Relaxed structures from a DFT study of S at the (10-12)[1-210] symmetric tilt grain boundary in hcp Ru

They can include metastable forms and reference structures, such as a clean host or a free molecule. Learned potentials proposed many of the starting structures, and made any amorphous part.

A slab (128 Ru and 1 S atoms), relaxed in r2SCAN with the first 24 atoms held:
129
Lattice="5.4082 6.3328 0 -5.4082 6.3328 0 0 0 37.48" pbc="T T F"
Ru -1.355 2.979 18.369
Ru 1.349 2.979 18.369
Ru -1.355 9.312 18.369
Ru 1.349 9.312 18.369
Ru -4.059 5.704 19.002
Ru -1.355 5.704 19.002
Ru 1.349 5.704 19.002
Ru 4.053 5.704 19.002
Ru -0.003 1.263 20.306
Ru -2.707 3.853 20.322
Ru -0.003 3.853 20.322
Ru 2.701 3.853 20.322
Ru -2.707 7.596 20.306
Ru -0.003 7.596 20.306
Ru 2.701 7.596 20.306
Ru -0.003 10.186 20.322
Ru -4.059 5.711 21.623
Ru -1.355 5.711 21.623
Ru 1.349 5.712 21.623
Ru 4.053 5.711 21.623
Ru -1.355 2.977 22.276
Ru 1.349 2.977 22.276
Ru -1.355 9.31 22.276
Ru 1.349 9.31 22.276
Ru -4.049 6.771 6.493
Ru -1.345 6.771 6.493
Ru 1.359 6.771 6.493
Ru 4.064 6.771 6.493
Ru 0.009 2.425 7.448
Ru -2.695 8.758 7.448
Ru 0.009 8.758 7.448
Ru 2.713 8.758 7.448
Ru -2.696 5.072 7.917
Ru 0.008 5.072 7.917
Ru 2.712 5.072 7.917
Ru 0.008 11.405 7.917
Ru -4.049 7.058 8.952
Ru -1.345 7.058 8.952
Ru 1.359 7.058 8.952
Ru 4.063 7.058 8.952
Ru -1.344 3.322 9.516
Ru 1.36 3.322 9.516
Ru -1.344 9.655 9.517
Ru 1.36 9.655 9.516
Ru -2.698 5.317 10.547
Ru 0.006 5.317 10.547
Ru 2.711 5.317 10.547
Ru 0.007 11.65 10.547
Ru 0.006 1.587 11.076
Ru -2.698 7.919 11.076
Ru 0.006 7.919 11.076
Ru 2.71 7.92 11.076
Ru -1.347 3.605 12.141
Ru 1.357 3.605 12.142
Ru -1.347 9.937 12.142
Ru 1.357 9.937 12.142
Ru -4.051 6.187 12.646
Ru -1.347 6.187 12.646
Ru 1.357 6.187 12.646
Ru 4.061 6.187 12.646
Ru 0.003 1.865 13.701
Ru -2.701 8.198 13.701
Ru 0.003 8.198 13.701
Ru 2.707 8.197 13.701
Ru -2.701 4.461 14.236
Ru 0.003 4.46 14.235
Ru 2.707 4.461 14.236
Ru 0.003 10.793 14.235
Ru -4.055 6.477 15.286
Ru -1.351 6.478 15.286
Ru 1.353 6.477 15.286
Ru 4.057 6.478 15.286
Ru -1.351 2.735 15.787
Ru 1.353 2.734 15.787
Ru -1.351 9.067 15.787
Ru 1.353 9.067 15.787
Ru -2.704 4.726 16.863
Ru 0 4.726 16.862
Ru 2.704 4.726 16.863
Ru 0 11.059 16.863
Ru -0.001 0.979 17.398
Ru -2.705 7.311 17.398
Ru -0.001 7.312 17.398
Ru 2.703 7.312 17.398
Ru -0.003 0.98 23.232
Ru -2.708 7.315 23.231
Ru -0.002 7.315 23.229
Ru 2.702 7.314 23.231
Ru -2.707 4.731 23.765
Ru -0.001 4.734 23.768
Ru 2.703 4.731 23.765
Ru -0.001 11.063 23.766
Ru -1.352 2.742 24.86
Ru 1.349 2.742 24.86
Ru -1.353 9.075 24.86
Ru 1.35 9.074 24.861
Ru -4.058 6.491 25.331
Ru -1.352 6.491 25.33
Ru 1.349 6.491 25.331
Ru 4.055 6.49 25.331
Ru -2.7 4.471 26.393
Ru -0.002 4.476 26.397
Ru 2.697 4.471 26.393
Ru -0.001 10.803 26.39
Ru -2.709 8.199 26.939
Ru -0.001 8.19 26.944
Ru 2.708 8.199 26.94
Ru -0.001 1.866 26.958
Ru -4.057 6.206 27.965
Ru -1.347 6.19 27.967
Ru 1.347 6.19 27.968
Ru 4.057 6.206 27.965
Ru -1.361 3.612 28.534
Ru 1.359 3.612 28.534
Ru -1.358 9.943 28.515
Ru 1.356 9.944 28.515
Ru 0 1.623 29.6
Ru -2.691 7.926 29.554
Ru 2.691 7.927 29.554
Ru 0 7.976 29.577
Ru -2.74 5.337 30.019
Ru 2.74 5.336 30.02
Ru 0 11.639 30.025
Ru 0 5.34 30.058
Ru -1.368 3.319 31.022
Ru 1.366 3.317 31.023
Ru -1.357 9.652 30.973
Ru 1.355 9.65 30.973
S -0.001 4.698 32.287

A slab (128 Ru and 1 S atoms), relaxed in r2SCAN with the first 24 atoms held:
129
Lattice="5.4082 6.3328 0 -5.4082 6.3328 0 0 0 37.48" pbc="T T F"
Ru -1.355 2.979 18.369
Ru 1.349 2.979 18.369
Ru -1.355 9.312 18.369
Ru 1.349 9.312 18.369
Ru -4.059 5.704 19.002
Ru -1.355 5.704 19.002
Ru 1.349 5.704 19.002
Ru 4.053 5.704 19.002
Ru -0.003 1.263 20.306
Ru -2.707 3.853 20.322
Ru -0.003 3.853 20.322
Ru 2.701 3.853 20.322
Ru -2.707 7.596 20.306
Ru -0.003 7.596 20.306
Ru 2.701 7.596 20.306
Ru -0.003 10.186 20.322
Ru -4.059 5.711 21.623
Ru -1.355 5.711 21.623
Ru 1.349 5.712 21.623
Ru 4.053 5.711 21.623
Ru -1.355 2.977 22.276
Ru 1.349 2.977 22.276
Ru -1.355 9.31 22.276
Ru 1.349 9.31 22.276
S 2.707 5.166 5.53
Ru -4.068 6.776 6.495
Ru -1.34 6.777 6.495
Ru 1.345 6.802 6.474
Ru 4.064 6.802 6.474
Ru 0.024 2.466 7.448
Ru -2.704 8.747 7.44
Ru -0.023 8.799 7.447
Ru 2.705 8.798 7.433
Ru 2.703 5.056 7.848
Ru -2.704 5.086 7.914
Ru -0.038 5.068 7.936
Ru 0.039 11.4 7.934
Ru -4.057 7.084 8.953
Ru -1.352 7.084 8.953
Ru 1.341 7.063 8.957
Ru 4.066 7.063 8.957
Ru -1.349 3.323 9.508
Ru 1.358 3.341 9.515
Ru -1.358 9.673 9.515
Ru 1.35 9.655 9.508
Ru -2.705 5.325 10.546
Ru 0.002 5.325 10.544
Ru -0.003 11.657 10.544
Ru 2.704 5.333 10.571
Ru -0.002 1.596 11.075
Ru -2.704 7.928 11.078
Ru 0.001 7.929 11.075
Ru 2.703 7.911 11.066
Ru -1.357 3.61 12.139
Ru 1.349 3.613 12.139
Ru -1.351 9.945 12.139
Ru 1.354 9.943 12.139
Ru -4.058 6.193 12.647
Ru -1.353 6.193 12.647
Ru 1.35 6.199 12.65
Ru 4.056 6.198 12.65
Ru -0.002 1.869 13.699
Ru -2.706 8.202 13.699
Ru 0 8.202 13.7
Ru 2.703 8.207 13.7
Ru -2.706 4.465 14.233
Ru -0.001 4.466 14.237
Ru 2.702 4.463 14.235
Ru -0.002 10.798 14.236
Ru -4.059 6.481 15.287
Ru -1.354 6.481 15.287
Ru 1.35 6.481 15.286
Ru 4.054 6.481 15.286
Ru -1.354 2.739 15.787
Ru 1.35 2.738 15.786
Ru -1.355 9.071 15.786
Ru 1.35 9.072 15.787
Ru -2.706 4.731 16.865
Ru -0.002 4.729 16.863
Ru 2.703 4.729 16.863
Ru -0.002 11.062 16.863
Ru -0.003 0.98 17.397
Ru -2.707 7.312 17.396
Ru -0.003 7.313 17.397
Ru 2.701 7.313 17.398
Ru -0.003 0.98 23.232
Ru -2.707 7.313 23.231
Ru -0.003 7.313 23.232
Ru 2.701 7.313 23.232
Ru -2.706 4.73 23.766
Ru -0.002 4.731 23.766
Ru 2.702 4.731 23.766
Ru -0.002 11.063 23.766
Ru -1.354 2.743 24.86
Ru 1.35 2.743 24.86
Ru -1.354 9.076 24.86
Ru 1.35 9.075 24.86
Ru -4.058 6.49 25.33
Ru -1.354 6.491 25.33
Ru 1.35 6.49 25.33
Ru 4.054 6.49 25.33
Ru -2.706 4.472 26.396
Ru -0.002 4.472 26.396
Ru 2.702 4.472 26.396
Ru -0.002 10.805 26.396
Ru -0.002 1.861 26.942
Ru -2.706 8.194 26.942
Ru -0.002 8.194 26.942
Ru 2.702 8.194 26.942
Ru -4.057 6.204 27.968
Ru -1.353 6.204 27.968
Ru 1.351 6.204 27.968
Ru 4.055 6.204 27.968
Ru -1.354 3.608 28.525
Ru 1.35 3.608 28.525
Ru -1.354 9.941 28.525
Ru 1.35 9.941 28.525
Ru -0.002 1.622 29.576
Ru -2.706 7.955 29.576
Ru -0.002 7.955 29.576
Ru 2.702 7.955 29.576
Ru -2.705 5.313 30.031
Ru 0 5.313 30.031
Ru 2.704 5.313 30.031
Ru -0.001 11.646 30.031
Ru -1.354 3.325 30.985
Ru 1.35 3.325 30.985
Ru -1.354 9.658 30.985
Ru 1.35 9.658 30.985

A slab (127 Ru and 1 S atoms), relaxed in r2SCAN with the first 24 atoms held:
128
Lattice="5.4082 6.3328 0 -5.4082 6.3328 0 0 0 37.48" pbc="T T F"
Ru -1.355 2.979 18.369
Ru 1.349 2.979 18.369
Ru -1.355 9.312 18.369
Ru 1.349 9.312 18.369
Ru -4.059 5.704 19.002
Ru -1.355 5.704 19.002
Ru 1.349 5.704 19.002
Ru 4.053 5.704 19.002
Ru -0.003 1.263 20.306
Ru -2.707 3.853 20.322
Ru -0.003 3.853 20.322
Ru 2.701 3.853 20.322
Ru -2.707 7.596 20.306
Ru -0.003 7.596 20.306
Ru 2.701 7.596 20.306
Ru -0.003 10.186 20.322
Ru -4.059 5.711 21.623
Ru -1.355 5.711 21.623
Ru 1.349 5.712 21.623
Ru 4.053 5.711 21.623
Ru -1.355 2.977 22.276
Ru 1.349 2.977 22.276
Ru -1.355 9.31 22.276
Ru 1.349 9.31 22.276
Ru 1.354 6.778 6.492
Ru 4.052 6.775 6.491
Ru -4.084 6.808 6.553
Ru -1.326 6.805 6.552
Ru -0.015 2.438 7.48
Ru 0.01 8.772 7.481
Ru 2.703 8.762 7.457
Ru -0.008 5.075 7.881
Ru 0.008 11.408 7.881
Ru -2.706 5.084 7.96
Ru 2.702 5.096 7.974
Ru 1.344 7.064 8.947
Ru 4.059 7.063 8.946
Ru -4.051 7.061 8.986
Ru -1.36 7.06 8.986
Ru -1.372 3.335 9.532
Ru 1.393 3.324 9.501
Ru -1.397 9.657 9.501
Ru 1.369 9.667 9.531
Ru -0.003 5.331 10.53
Ru 2.702 5.316 10.546
Ru -0.001 11.663 10.53
Ru -2.706 5.333 10.557
Ru -0.006 1.593 11.076
Ru -2.706 7.931 11.065
Ru 0.001 7.926 11.076
Ru 2.702 7.927 11.086
Ru -1.351 3.61 12.148
Ru 1.345 3.613 12.128
Ru -1.35 9.946 12.129
Ru 1.345 9.943 12.148
Ru 1.345 6.193 12.645
Ru 4.058 6.193 12.645
Ru -4.063 6.193 12.656
Ru -1.35 6.193 12.655
Ru -0.003 1.873 13.703
Ru -2.707 8.199 13.695
Ru -0.002 8.206 13.703
Ru 2.701 8.199 13.697
Ru -2.707 4.47 14.239
Ru 0 4.465 14.234
Ru 2.701 4.457 14.222
Ru -0.005 10.798 14.234
Ru -4.059 6.482 15.287
Ru -1.355 6.482 15.287
Ru 1.35 6.484 15.289
Ru 4.052 6.484 15.289
Ru -1.355 2.739 15.789
Ru 1.35 2.739 15.786
Ru -1.356 9.071 15.787
Ru 1.349 9.072 15.789
Ru -2.706 4.725 16.861
Ru -0.001 4.728 16.863
Ru 2.702 4.729 16.86
Ru -0.003 11.061 16.863
Ru -0.003 0.979 17.398
Ru -2.707 7.312 17.399
Ru -0.003 7.312 17.398
Ru 2.701 7.311 17.395
Ru -0.002 0.979 23.235
Ru -2.707 7.316 23.232
Ru -0.004 7.312 23.235
Ru 2.701 7.315 23.226
Ru -2.706 4.733 23.764
Ru -0.003 4.731 23.764
Ru 2.702 4.731 23.761
Ru -0.001 11.064 23.764
Ru -1.355 2.741 24.862
Ru 1.35 2.743 24.859
Ru -1.355 9.075 24.859
Ru 1.349 9.074 24.862
Ru -4.058 6.488 25.333
Ru -1.355 6.488 25.333
Ru 1.347 6.488 25.333
Ru 4.056 6.488 25.333
Ru -2.707 4.469 26.391
Ru 0.004 4.465 26.4
Ru 2.701 4.489 26.38
Ru -0.009 10.798 26.399
Ru -0.004 1.858 26.945
Ru 0 8.191 26.944
Ru 2.702 8.195 26.936
Ru -2.706 8.204 26.955
Ru -4.054 6.212 27.969
Ru -1.358 6.211 27.969
Ru 1.35 6.194 27.969
Ru 4.055 6.194 27.969
Ru -1.348 3.61 28.516
Ru 1.346 3.617 28.543
Ru 1.342 9.943 28.516
Ru -1.351 9.951 28.543
Ru -2.705 7.932 29.529
Ru -0.001 1.616 29.582
Ru -0.005 7.949 29.58
Ru 2.702 7.954 29.568
Ru -2.706 5.306 30.016
Ru -0.014 5.313 30.037
Ru 2.703 5.355 30.015
Ru 0.014 11.645 30.037
Ru -1.351 3.32 30.976
Ru 1.347 9.65 30.976
Ru 1.211 3.328 31.058
Ru -1.215 9.662 31.058
S 2.702 3.374 32.702

A slab (128 Ru and 1 S atoms), relaxed in r2SCAN with the first 24 atoms held:
129
Lattice="5.4082 6.3328 0 -5.4082 6.3328 0 0 0 37.48" pbc="T T F"
Ru -1.355 2.979 18.369
Ru 1.349 2.979 18.369
Ru -1.355 9.312 18.369
Ru 1.349 9.312 18.369
Ru -4.059 5.704 19.002
Ru -1.355 5.704 19.002
Ru 1.349 5.704 19.002
Ru 4.053 5.704 19.002
Ru -0.003 1.263 20.306
Ru -2.707 3.853 20.322
Ru -0.003 3.853 20.322
Ru 2.701 3.853 20.322
Ru -2.707 7.596 20.306
Ru -0.003 7.596 20.306
Ru 2.701 7.596 20.306
Ru -0.003 10.186 20.322
Ru -4.059 5.711 21.623
Ru -1.355 5.711 21.623
Ru 1.349 5.712 21.623
Ru 4.053 5.711 21.623
Ru -1.355 2.977 22.276
Ru 1.349 2.977 22.276
Ru -1.355 9.31 22.276
Ru 1.349 9.31 22.276
Ru -4.058 6.78 6.492
Ru -1.353 6.78 6.492
Ru 1.351 6.78 6.492
Ru 4.055 6.78 6.492
Ru 0 2.434 7.447
Ru -2.704 8.767 7.447
Ru 0 8.767 7.447
Ru 2.704 8.767 7.447
Ru -2.705 5.081 7.916
Ru 0 5.081 7.916
Ru 2.704 5.081 7.916
Ru 0 11.414 7.916
Ru -4.057 7.067 8.952
Ru -1.353 7.067 8.952
Ru 1.351 7.067 8.952
Ru 4.055 7.067 8.952
Ru -1.352 3.33 9.516
Ru 1.352 3.33 9.516
Ru -1.352 9.663 9.516
Ru 1.352 9.663 9.516
Ru -2.705 5.325 10.547
Ru 0 5.325 10.547
Ru 2.704 5.325 10.547
Ru 0 11.658 10.547
Ru 0 1.594 11.076
Ru -2.704 7.927 11.076
Ru 0 7.927 11.076
Ru 2.704 7.926 11.076
Ru -1.353 3.611 12.141
Ru 1.351 3.611 12.141
Ru -1.353 9.944 12.141
Ru 1.351 9.944 12.141
Ru -4.057 6.193 12.646
Ru -1.353 6.193 12.646
Ru 1.351 6.193 12.646
Ru 4.055 6.193 12.646
Ru -0.001 1.87 13.701
Ru -2.705 8.203 13.701
Ru -0.001 8.203 13.701
Ru 2.703 8.203 13.701
Ru -2.706 4.465 14.236
Ru -0.001 4.465 14.236
Ru 2.703 4.465 14.236
Ru -0.001 10.798 14.236
Ru -4.058 6.481 15.286
Ru -1.354 6.481 15.286
Ru 1.35 6.481 15.286
Ru 4.054 6.481 15.286
Ru -1.354 2.737 15.787
Ru 1.35 2.738 15.787
Ru -1.354 9.07 15.787
Ru 1.35 9.07 15.787
Ru -2.706 4.729 16.863
Ru -0.002 4.729 16.863
Ru 2.703 4.728 16.863
Ru -0.002 11.061 16.863
Ru -0.002 0.98 17.398
Ru -2.707 7.313 17.398
Ru -0.002 7.313 17.398
Ru 2.701 7.313 17.398
Ru -0.001 0.981 23.233
Ru -2.709 7.313 23.232
Ru -0.003 7.312 23.233
Ru 2.702 7.312 23.233
Ru -2.706 4.73 23.769
Ru -0.003 4.731 23.768
Ru 2.704 4.73 23.768
Ru -0.002 11.063 23.769
Ru 1.35 2.747 24.849
Ru -1.353 2.742 24.859
Ru -1.354 9.074 24.859
Ru 1.35 9.076 24.859
Ru -4.058 6.491 25.336
Ru -1.353 6.487 25.334
Ru 1.35 6.492 25.33
Ru 4.054 6.488 25.334
Ru -2.705 4.465 26.407
Ru -0.001 4.47 26.4
Ru 2.701 4.47 26.399
Ru -0.002 10.797 26.407
Ru -0.002 1.864 26.93
Ru -2.704 8.197 26.929
Ru 0.001 8.193 26.944
Ru 2.701 8.193 26.944
Ru -4.057 6.207 27.956
Ru -1.361 6.203 27.977
Ru 1.352 6.203 27.974
Ru 4.064 6.203 27.977
Ru -1.358 3.611 28.514
Ru 1.351 3.634 28.523
Ru -1.349 9.943 28.513
Ru 1.351 9.943 28.544
Ru -0.034 1.617 29.563
Ru -2.672 7.951 29.562
Ru -0.003 7.96 29.572
Ru 2.705 7.961 29.571
Ru 0.015 5.313 30.045
Ru 2.691 5.314 30.045
Ru -2.701 5.305 30.081
Ru -0.002 11.639 30.08
Ru 1.353 3.336 31.003
Ru -1.379 3.351 30.994
Ru 1.351 9.585 31.013
Ru -1.323 9.684 30.993
S -4.057 6.969 31.242
